Monoclinic Ba2CPNI2 from first principles

This crystal was modelled from Ba2CN2Br2 (C2/m; itself a constructed crystal) by replacing 50% of the N by P in an ordered pattern, then replacing Br by I.

r2SCAN: meta-GGA DFT (VASP), gave the structure
evGW0@r2SCAN: many-body GW (VASP), at the r2SCAN geometry
PBEsol: plane-wave DFT (VASP), relaxed for itself
PET-OMat-S: machine-learned potential, relaxed for itself

Computing times, on virtual CPUs of a shared Intel Xeon server
Method | k-points | One run
r2SCAN (VASP) | 5×5×3 | 3.6 min on 2 CPUs
PBEsol (VASP) | 5×5×3 | 2.8 min on 1 CPU
TASK (VASP) | 5×5×3 | 5.4 min on 1 CPU
HSE06 (VASP) | 3×3×2 | 1.7 min on 6 CPUs
DD-RSH-CAM (VASP) | 3×3×2 | 2.4 min on 6 CPUs
evGW0@r2SCAN (VASP) | 4×4×2 | 44 min on 16 CPUs
evGW0+BSE (VASP) | 6×6×3 | 38 min on 16 CPUs
PET-OMat-S | n/a | under 1 s on 1 CPU
One run is the wall time to compute the 7-atom cell from scratch, at fixed geometry with those k-points, plus any analysis of its bands, orbitals and charges, which differs between methods. One run of DD-RSH-CAM (VASP) leaves out the run for its permittivity. The time of a method with +BSE in its name includes its semilocal bands and screening, but not the run whose gap it borrows.

The cell's proportions changed by 24% as it relaxed. The evGW0@r2SCAN gap is rough, as its basis and k-mesh aren't fully converged. Spin-orbit coupling is left out of the properties listed below, though the crystal holds I. The formation energy's elemental references include diamond-cubic C, the I2 molecule and orthorhombic P. Optical values are for the mean permittivity over polarisations, from direct transitions, broadened by 0.1 eV or more, and lack excitons, local fields and phonons. They have a k-mesh of their own (8×8×4), which can leave them a few per cent off. For evGW0@r2SCAN they come from the transitions of r2SCAN, all moved by the difference between the direct gaps, which can jump by a few tenths of an eV where that gap changes its k-point or its bands. The onset of absorption is not the band gap. In tests on known crystals, it was typically 23% too low in PBEsol and 8% too low in r2SCAN. In tests on transparent crystals, the index at 589 nm was typically 11% too high in PBEsol and 6% too high in r2SCAN.

The crystal is monoclinic (Cm). Its primitive cell in extended XYZ format, in Å:
7
Lattice="5.5942 -2.5692 -0.0141 5.5942 2.5692 -0.0141 -0.9279 0 8.4268" pbc="T T T"
C 10.867 0 0.066
P 0.327 0 7.972
N 9.715 0 0.44
I 3.619 0 5.489
I 6.89 0 2.923
Ba 3.526 0 1.81
Ba 7.026 0 6.468

Property | r2SCAN | evGW0@r2SCAN | PBEsol | PET-OMat-S
Band gap (eV) | 3.02 | 4.56 | 2.61 | n/a
Formation energy (eV/atom) | −1.356 | n/a | −1.160 | −1.153
Volume per atom (Å³) | 34.59 | n/a | 32.87 | 35.35
Onset of strong absorption (10 per μm), in eV | 3.15 | 4.77 | 2.76 | n/a
Reflectance at 589 nm (%) | 14.4 | 10.5 | 18.3 | n/a
Refractive index at 589 nm | 2.23 | 1.96 | 2.50 | n/a

In r2SCAN the gap is indirect; the conduction edge is mainly Ba d and C p. Excitons were added by the Bethe-Salpeter equation (evGW0+BSE, in VASP), on PBEsol bands moved rigidly to the gap of evGW0@r2SCAN. In tests, such excitons' binding energies lay up to 35% above those of published calculations. The ions are held still. In a polar crystal their screening weakens the real binding, at times severalfold if it is well under 1 eV. The equation's k-mesh and limited bands can put its refractive index 5% off, or 10% near the absorption edge. Too narrow a borrowed gap puts the excitons too low by as much, and an index too high. In evGW0+BSE, the lowest direct exciton's binding energy is 1.16 eV, the lowest bright exciton's energy is 4.00 eV and the mean refractive index at 589 nm is 2.12. The binding energy counts from the smallest direct gap, and that exciton is dark or weak.

At 0 K, PET-OMat-S finds no imaginary vibration in a supercell of 56 atoms.